Relaxed structures from a DFT study of an interstitial O2 molecule in amorphous Ga-Zn oxide (Ga:Zn = 1:2)

They can include metastable forms and reference structures, such as a clean host or a free molecule. Learned potentials proposed many of the starting structures, and made any amorphous part.

A periodic cell (Ga24O84Zn48), relaxed in r2SCAN:
156
Lattice="12.448 0 0 0 12.448 0 0 0 12.448" pbc="T T T"
Zn 12.314 10.43 0.112
Zn 6.088 10.527 0.073
O 6.498 0.016 0.158
Zn 8.96 2.701 0.313
Zn 6.409 4.362 0.333
O 11.378 12.097 0.252
Ga 8.366 12.237 0.272
O 10.831 5.838 0.45
Zn 4.852 7.326 0.355
Zn 9.354 9.031 0.4
Ga 11.776 4.271 0.49
Ga 9.015 5.761 0.467
O 2.981 7.331 0.625
Zn 11.888 7.417 0.714
O 3.149 12.274 0.667
O 10.837 2.761 0.795
Ga 2.531 1.543 0.893
Zn 12.113 1.315 0.998
O 7.067 2.664 0.986
Zn 2.538 5.435 1.083
O 4.055 2.533 1.198
O 5.674 9.015 1.176
Zn 5.583 1.294 1.323
O 6.046 6.05 1.28
Zn 2.185 10.765 1.513
O 0.71 4.739 1.622
Zn 7.163 7.714 1.58
O 8.995 12.013 1.94
O 1.249 1.429 2.172
O 8.657 5.287 2.236
O 8.672 8.689 2.159
O 0.301 10.648 2.164
Zn 10.863 11.572 2.324
O 12.16 7.816 2.544
Ga 4.904 9.542 2.82
Zn 7.344 2.515 2.938
O 2.965 4.775 2.923
O 3.43 10.593 2.92
Zn 6.836 5.432 3.015
O 6.348 0.832 3.112
Zn 4.218 3.265 3.087
Zn 7.611 11.784 3.247
O 9.182 2.501 3.278
Ga 12.325 9.406 3.448
O 11.46 0.649 3.453
Ga 1.083 4.53 3.452
Zn 9.692 4.32 3.567
O 4.489 7.896 3.555
O 6.332 10.403 3.565
O 6.049 3.806 3.716
O 10.59 10.082 3.782
Ga 0.73 1.165 3.871
Zn 11.62 6.553 3.85
Ga 9.142 8.721 3.879
Zn 3.296 6.402 3.99
O 11.593 4.652 4.085
Zn 3.375 12.114 4.058
O 7.211 6.94 4.211
Ga 10.015 1.321 4.342
O 3.836 1.733 4.273
O 1.363 6.319 4.427
O 1.104 2.921 4.533
O 10.093 7.354 4.719
O 1.579 12.328 4.809
Zn 5.585 1.011 4.892
O 8.934 12.372 4.908
Ga 5.643 7.48 4.972
O 0.605 9.252 5.156
O 8.293 9.503 5.305
O 8.58 4.379 5.406
O 4.636 6.002 5.419
Zn 8.543 6.298 5.502
Zn 6.388 10.42 5.484
Zn 9.849 10.77 5.511
Zn 6.729 3.705 5.58
O 4.661 11.793 5.573
Zn 2.759 2.489 5.699
Zn 12.057 3.591 5.693
O 10.726 2.144 5.843
Ga 1.06 7.542 5.834
Zn 0.877 11.097 6.105
O 6.844 1.747 6.173
O 5.555 8.794 6.19
O 2.76 4.209 6.599
Zn 8.209 0.449 6.677
O 12.107 6.783 6.73
Zn 10.595 7.93 6.67
Zn 9.443 3.35 6.865
Ga 4.324 5.078 6.957
O 2.462 7.829 6.993
Zn 3.865 9.254 6.957
Ga 3.584 12.22 7.008
O 10.267 9.797 7.148
O 7.303 11.181 7.129
O 2.616 1.299 7.232
O 5.737 3.966 7.244
O 8.727 7.259 7.174
O 2.474 10.715 7.233
Zn 8.127 9.173 7.331
O 11.926 12.107 7.301
O 12.362 3.152 7.553
Ga 11.425 1.465 7.765
O 9.452 1.46 7.923
Zn 5.929 2.161 7.918
Zn 1.683 3.762 8.068
O 9.959 4.677 8.117
O 4.947 0.434 8.227
Zn 11.716 5.606 8.281
Ga 11.23 10.756 8.396
O 4.086 6.067 8.527
O 4.854 10.021 8.486
Ga 6.036 11.381 8.463
Ga 2.507 7.011 8.625
Ga 9.065 6.195 8.658
O 1.214 5.7 9.006
Zn 1.816 10.312 9.14
Zn 3.013 1.199 9.171
O 10.625 6.952 9.339
O 7.921 9.07 9.344
O 12.442 9.681 9.255
O 7.469 5.911 9.536
Zn 8.594 1.161 9.596
O 6.988 2.282 9.611
O 11.793 1.419 9.691
O 2.187 2.91 9.714
O 10.058 11.38 9.711
O 7.207 11.976 9.796
O 2.674 8.383 9.915
O 2.328 11.966 9.928
Zn 5.269 5.882 10
Zn 4.63 9.085 10.104
Ga 8.442 10.598 10.14
Zn 7.35 4.069 10.204
Zn 11.592 8.236 10.315
Ga 0.592 2.461 10.554
Zn 7.44 7.624 10.581
Zn 6.101 0.963 10.836
O 4.203 1.319 10.921
Ga 1.203 5.415 10.859
O 5.48 7.578 10.941
Zn 10.896 0.27 10.959
O 12.36 4.133 11.132
O 5.475 4.294 11.053
Zn 3.783 3.291 11.192
O 4.704 10.641 11.238
Ga 3.458 11.964 11.344
O 9.066 1.036 11.531
O 0.614 7.104 11.473
O 2.73 4.872 11.688
Ga 2.098 8.229 11.748
O 8.387 4.379 11.866
O 8.242 10.467 11.995
O 1.163 1.733 12.104
O 11.118 8.95 12.121
O 1.7 9.932 12.214
O 8.32 7.38 12.297

A periodic cell (Ga24O86Zn48, charge -2), relaxed in r2SCAN:
158
Lattice="12.448 0 0 0 12.448 0 0 0 12.448" pbc="T T T"
O 6.47 0.031 0.114
Zn 12.293 10.423 0.16
Ga 8.332 12.227 0.239
Zn 8.98 2.681 0.318
Zn 6.449 4.317 0.315
Zn 4.868 7.315 0.316
O 11.386 12.105 0.275
Ga 9.055 5.734 0.407
Zn 9.32 9.052 0.392
Ga 11.805 4.247 0.542
O 10.869 5.819 0.477
O 3.14 12.327 0.615
O 3.012 7.368 0.652
O 10.849 2.739 0.817
Zn 11.873 7.424 0.801
Ga 2.55 1.584 0.919
O 7.092 2.63 0.97
O 5.768 9.014 1.04
Zn 12.133 1.301 1.065
Zn 2.558 5.472 1.101
O 4.071 2.588 1.184
O 6.09 6.017 1.182
Zn 5.566 1.294 1.328
Zn 2.186 10.792 1.446
Zn 7.177 7.676 1.46
O 0.767 4.669 1.645
O 8.977 11.999 1.897
O 8.673 8.589 2.136
O 1.292 1.363 2.198
O 8.673 5.223 2.158
O 0.336 10.628 2.205
Zn 10.846 11.566 2.344
O 12.186 7.798 2.616
O 3.646 10.538 2.567
Ga 5.05 9.43 2.747
Zn 7.349 2.517 2.941
O 3.022 4.91 2.928
Zn 6.901 5.545 2.982
O 6.341 0.84 3.092
Zn 4.289 3.427 3.081
O 9.198 2.44 3.251
O 5.007 7.693 3.335
Zn 7.628 11.816 3.259
O 11.534 0.621 3.481
Zn 9.696 4.274 3.51
Ga 1.135 4.527 3.489
Ga 12.267 9.405 3.501
O 6.373 10.403 3.566
O 6.146 3.905 3.655
O 10.504 10.07 3.701
Ga 0.852 1.098 3.912
Ga 9.084 8.606 3.881
Zn 11.73 6.51 3.999
Zn 3.365 6.559 3.968
O 11.537 4.569 4.065
Ga 10.068 1.304 4.338
O 7.433 6.887 4.3
Zn 3.162 11.164 4.278
O 3.927 2.072 4.363
O 1.13 2.888 4.535
O 1.23 6.136 4.511
O 2.526 8.284 4.456
O 10.159 7.343 4.738
Zn 5.412 0.957 4.802
O 1.626 12.198 4.843
O 8.951 12.368 4.881
Ga 5.831 7.464 4.995
O 3.435 9.31 4.982
O 0.253 9.331 5.317
O 8.308 9.469 5.297
O 8.598 4.288 5.416
Zn 6.707 3.674 5.536
O 4.673 6.099 5.453
Zn 6.376 10.418 5.468
Zn 9.815 10.724 5.49
Zn 8.731 6.183 5.579
O 4.58 11.762 5.562
Zn 2.803 2.638 5.742
Zn 12.062 3.563 5.67
Ga 1.198 7.661 5.78
O 10.752 2.103 5.855
O 6.757 1.72 6.098
Zn 0.756 11.076 6.189
O 5.902 8.672 6.352
Zn 8.162 0.482 6.613
Zn 10.688 8.063 6.612
O 2.739 4.328 6.674
O 12.197 6.906 6.739
Zn 9.466 3.327 6.882
Zn 3.909 9.187 6.893
Ga 3.46 12.265 6.95
Ga 4.341 5.145 6.965
O 7.237 11.242 7.066
O 2.564 1.383 7.215
O 5.727 3.981 7.213
O 8.839 7.239 7.194
O 2.426 7.893 7.155
Zn 7.816 8.942 7.233
O 10.264 9.86 7.157
O 2.37 10.8 7.31
O 11.923 12.146 7.382
O 12.377 3.134 7.539
Ga 11.424 1.484 7.782
Zn 5.888 2.156 7.849
O 9.431 1.478 7.907
Zn 1.654 3.8 8.104
O 10.039 4.703 8.072
O 4.863 0.456 8.187
Zn 11.762 5.724 8.221
O 4.819 10.01 8.412
Ga 11.192 10.777 8.427
Ga 5.965 11.411 8.385
O 4.102 6.088 8.565
Ga 9.133 6.188 8.684
Ga 2.505 7.009 8.7
Zn 2.985 1.232 9.139
O 1.206 5.71 9.066
Zn 1.769 10.363 9.15
O 7.853 9.055 9.283
O 12.392 9.733 9.35
O 7.505 5.89 9.508
O 10.66 6.91 9.451
Zn 8.573 1.125 9.567
O 6.976 2.273 9.55
O 11.758 1.452 9.73
O 2.165 2.929 9.743
O 9.996 11.418 9.714
O 7.147 11.967 9.744
O 2.245 12.042 9.947
Zn 5.276 5.869 10.024
O 2.678 8.381 9.985
Zn 4.608 9.093 10.052
Ga 8.383 10.586 10.064
Zn 7.358 4.048 10.165
Zn 11.597 8.246 10.374
Zn 7.442 7.614 10.537
Ga 0.577 2.469 10.588
Zn 6.085 0.978 10.791
O 4.201 1.357 10.884
Ga 1.177 5.432 10.909
O 5.486 7.592 10.9
Zn 10.877 0.272 10.985
O 5.492 4.271 11.039
O 4.666 10.685 11.146
Zn 3.77 3.31 11.21
O 12.352 4.139 11.173
Ga 3.436 12.021 11.303
O 9.043 1.032 11.511
O 0.613 7.117 11.544
O 2.741 4.914 11.698
O 8.43 4.341 11.812
Ga 2.097 8.248 11.788
O 8.227 10.467 11.934
O 1.152 1.801 12.161
O 8.374 7.355 12.219
O 11.106 8.945 12.183
O 1.663 9.957 12.179
Zn 6.031 10.565 12.444

A periodic cell (Ga24O86Zn48, charge -2), relaxed in HSE06:
158
Lattice="12.448 0 0 0 12.448 0 0 0 12.448" pbc="T T T"
O 6.472 0.03 0.105
Zn 12.296 10.415 0.176
Ga 8.328 12.222 0.228
Zn 8.984 2.685 0.303
Zn 6.448 4.321 0.306
Zn 4.881 7.319 0.316
O 11.4 12.106 0.274
Ga 9.05 5.736 0.415
Zn 9.309 9.05 0.384
Ga 11.804 4.253 0.542
O 10.861 5.816 0.473
O 3.022 7.353 0.639
O 3.131 12.32 0.607
O 10.854 2.746 0.81
Zn 11.864 7.417 0.811
Ga 2.554 1.573 0.924
Zn 12.142 1.309 1.047
O 7.095 2.633 0.964
O 5.773 9.018 1.045
Zn 2.547 5.468 1.103
O 4.07 2.569 1.202
O 6.102 6.02 1.188
Zn 5.577 1.293 1.328
Zn 2.197 10.775 1.443
Zn 7.179 7.683 1.471
O 0.753 4.681 1.652
O 8.976 11.983 1.88
O 8.687 8.58 2.138
O 1.289 1.358 2.191
O 8.678 5.22 2.16
O 0.339 10.622 2.207
Zn 10.849 11.575 2.345
O 12.186 7.801 2.624
O 3.649 10.536 2.576
Ga 5.056 9.437 2.748
Zn 7.354 2.515 2.93
O 3.01 4.907 2.932
Zn 6.902 5.521 2.981
O 6.346 0.841 3.092
Zn 4.279 3.422 3.091
Zn 7.632 11.822 3.249
O 9.2 2.438 3.258
O 4.993 7.707 3.34
O 11.532 0.621 3.489
Zn 9.701 4.268 3.518
Ga 1.13 4.536 3.492
Ga 12.272 9.406 3.5
O 6.377 10.408 3.563
O 6.145 3.889 3.659
O 10.511 10.072 3.7
Ga 0.851 1.093 3.899
Ga 9.112 8.623 3.871
Zn 11.735 6.514 4.013
Zn 3.349 6.561 3.977
O 11.544 4.574 4.068
Ga 10.069 1.306 4.34
O 7.403 6.863 4.301
Zn 3.17 11.162 4.288
O 3.929 2.076 4.38
O 1.129 2.882 4.52
O 1.234 6.142 4.52
O 2.53 8.298 4.478
O 10.152 7.343 4.73
Zn 5.412 0.962 4.8
O 1.625 12.202 4.831
O 8.956 12.372 4.88
Ga 5.816 7.456 4.989
O 3.417 9.301 4.99
O 0.26 9.341 5.31
O 8.314 9.455 5.288
O 8.602 4.295 5.428
Zn 6.715 3.673 5.54
O 4.652 6.106 5.46
Zn 6.382 10.404 5.464
Zn 9.804 10.723 5.486
Zn 8.715 6.196 5.569
O 4.585 11.763 5.568
Zn 2.786 2.624 5.748
Zn 12.069 3.534 5.657
Ga 1.197 7.676 5.788
O 10.74 2.104 5.854
O 6.76 1.721 6.103
Zn 0.766 11.091 6.187
O 5.902 8.664 6.342
Zn 8.165 0.486 6.606
Zn 10.672 8.068 6.603
O 2.737 4.312 6.683
O 12.192 6.924 6.734
Zn 9.485 3.341 6.89
Zn 3.907 9.182 6.896
Ga 4.331 5.136 6.96
Ga 3.476 12.261 6.958
O 10.274 9.869 7.149
O 7.242 11.242 7.059
O 2.574 1.367 7.22
O 5.72 3.984 7.207
O 8.837 7.235 7.193
O 2.416 7.896 7.168
Zn 7.802 8.929 7.23
O 2.375 10.809 7.314
O 11.926 12.149 7.394
O 12.375 3.112 7.532
Ga 11.424 1.48 7.798
Zn 5.895 2.16 7.847
O 9.441 1.478 7.912
Zn 1.637 3.803 8.106
O 10.051 4.716 8.082
O 4.87 0.45 8.189
Zn 11.76 5.766 8.23
O 4.836 10.005 8.406
Ga 11.185 10.779 8.423
Ga 5.972 11.409 8.371
O 4.094 6.076 8.559
Ga 9.137 6.193 8.681
Ga 2.509 7.003 8.703
Zn 2.968 1.228 9.142
O 1.204 5.714 9.072
Zn 1.748 10.386 9.143
O 7.86 9.058 9.283
O 10.648 6.935 9.449
O 12.383 9.743 9.35
O 6.981 2.276 9.55
O 7.512 5.894 9.504
Zn 8.572 1.127 9.566
O 11.764 1.452 9.742
O 2.156 2.928 9.74
O 9.995 11.413 9.713
O 7.149 11.965 9.73
Zn 5.295 5.885 9.999
O 2.686 8.358 9.995
Zn 4.596 9.099 10.05
O 2.245 12.043 9.959
Ga 8.382 10.59 10.055
Zn 7.356 4.053 10.172
Zn 11.599 8.255 10.388
Zn 7.444 7.618 10.539
Ga 0.577 2.474 10.596
Zn 6.082 0.972 10.777
O 4.201 1.358 10.882
Ga 1.173 5.43 10.91
O 5.491 7.598 10.895
Zn 10.875 0.262 10.986
O 5.489 4.286 11.03
O 4.665 10.691 11.142
Zn 3.767 3.32 11.184
O 12.353 4.139 11.177
Ga 3.443 12.028 11.302
O 9.044 1.026 11.511
O 0.614 7.11 11.549
O 2.724 4.903 11.701
O 8.426 4.348 11.815
Ga 2.098 8.232 11.789
O 8.223 10.468 11.921
O 1.168 1.818 12.163
O 8.371 7.351 12.224
O 11.105 8.942 12.197
O 1.661 9.932 12.19
Zn 6.032 10.562 12.431

A periodic cell (Ga24O84Zn48), relaxed in r2SCAN:
156
Lattice="12.448 0 0 0 12.448 0 0 0 12.448" pbc="T T T"
O 6.468 0.024 0.145
Zn 6.079 10.532 0.095
Zn 12.311 10.473 0.132
Zn 8.891 2.732 0.24
Ga 11.705 4.339 0.334
Zn 6.412 4.383 0.344
O 10.789 5.909 0.339
Zn 9.323 9.012 0.343
O 11.374 12.145 0.282
Ga 8.337 12.253 0.25
Ga 8.974 5.79 0.4
Zn 4.845 7.386 0.463
O 10.758 2.862 0.742
O 2.963 7.389 0.667
Zn 11.855 7.462 0.722
O 2.962 12.341 0.762
Ga 2.426 1.628 0.925
O 7.037 2.668 0.987
Zn 11.966 1.404 1.067
O 4.002 2.57 1.146
Zn 2.506 5.532 1.079
O 5.726 9.017 1.219
Zn 5.559 1.324 1.302
O 6.03 6.049 1.306
O 0.709 4.729 1.403
Zn 7.196 7.693 1.582
Zn 2.193 10.694 1.568
O 8.977 12.032 1.916
O 8.733 8.631 2.139
O 8.67 5.294 2.184
O 0.311 10.685 2.182
O 1.188 2.006 2.274
Zn 10.825 11.531 2.296
O 12.195 7.852 2.528
Zn 7.362 2.518 2.928
O 2.835 4.7 2.918
Ga 4.939 9.486 2.869
O 3.491 10.573 2.913
Zn 6.873 5.427 3.017
O 6.34 0.842 3.084
Zn 4.231 3.293 3.087
Ga 1.047 3.925 3.066
O 9.204 2.521 3.235
Zn 7.603 11.792 3.22
O 11.486 0.719 3.287
Zn 9.773 4.343 3.472
Ga 12.352 9.423 3.462
O 4.497 7.828 3.555
O 6.354 10.405 3.576
O 6.053 3.806 3.71
Ga 9.251 8.646 3.848
O 10.601 10.086 3.75
Ga 0.739 1.128 3.877
O 11.745 4.531 3.921
Zn 11.935 6.484 3.872
Zn 3.192 6.327 4.087
Zn 3.45 12.09 4.055
Ga 10.045 1.338 4.284
O 3.853 1.739 4.258
O 7.221 6.889 4.256
O 1.376 6.649 4.527
O 1.137 2.802 4.654
O 10.232 7.27 4.657
O 1.605 12.254 4.689
Zn 5.612 1.025 4.879
O 8.976 12.382 4.865
Ga 5.631 7.426 4.987
O 0.553 9.423 5.209
O 8.634 4.37 5.349
O 8.365 9.424 5.274
O 4.593 5.986 5.473
Zn 8.626 6.29 5.487
Zn 6.486 10.364 5.474
Zn 9.845 10.758 5.482
Zn 6.774 3.728 5.572
O 4.702 11.806 5.579
Zn 2.823 2.493 5.733
Zn 12.111 3.597 5.672
O 10.771 2.129 5.791
Ga 1.099 7.77 5.923
Zn 0.907 11.183 6.142
O 6.874 1.756 6.151
O 5.597 8.779 6.183
Zn 8.255 0.469 6.64
Zn 10.624 7.972 6.59
O 2.828 4.17 6.683
Zn 9.512 3.373 6.811
O 12.191 6.965 6.848
Ga 4.367 5.083 7.049
Zn 3.952 9.302 6.994
Ga 3.64 12.239 7.017
O 2.523 7.959 7.063
O 10.261 9.831 7.141
O 7.355 11.184 7.094
O 5.802 3.98 7.245
O 8.818 7.261 7.153
O 2.628 1.282 7.253
Zn 8.173 9.14 7.343
O 2.518 10.758 7.252
O 11.955 12.129 7.315
O 12.407 3.113 7.535
Ga 11.445 1.475 7.764
O 9.472 1.486 7.904
Zn 5.963 2.17 7.9
O 10.08 4.723 8.01
Zn 1.699 3.738 8.111
O 4.99 0.443 8.236
Zn 11.779 5.695 8.281
Ga 11.236 10.768 8.391
Ga 6.094 11.389 8.431
O 4.907 10.039 8.545
O 4.058 6.064 8.614
Ga 9.15 6.191 8.647
Ga 2.507 7.052 8.624
O 1.242 5.713 8.991
Zn 1.828 10.322 9.131
Zn 3.005 1.155 9.201
O 0.003 9.699 9.249
O 7.88 9.059 9.341
O 10.663 6.921 9.425
O 7.561 5.908 9.463
Zn 8.588 1.202 9.576
O 6.967 2.298 9.62
O 11.774 1.413 9.699
O 10.06 11.362 9.72
O 2.201 2.875 9.779
O 7.226 11.983 9.788
O 2.665 8.41 9.94
O 2.28 11.963 9.988
Zn 7.205 4.158 10.118
Ga 8.438 10.576 10.134
Zn 4.62 9.101 10.154
Zn 11.596 8.27 10.317
Zn 4.635 5.814 10.431
Zn 7.305 7.528 10.5
Ga 0.572 2.445 10.554
Zn 6.075 0.952 10.802
Ga 1.22 5.46 10.837
Zn 10.879 0.255 10.966
O 4.173 1.243 10.973
O 12.383 4.163 11.034
O 5.37 7.53 10.994
O 5.428 4.224 11.103
Zn 3.769 3.194 11.296
O 4.577 10.585 11.393
Ga 3.361 11.94 11.448
O 9.053 1.047 11.515
O 0.624 7.126 11.489
O 2.855 5.03 11.578
O 8.306 4.408 11.827
Ga 2.089 8.269 11.762
O 8.217 10.479 11.99
O 11.115 9.002 12.114
O 1.038 1.763 12.168
O 8.247 7.399 12.242
O 1.697 9.969 12.238
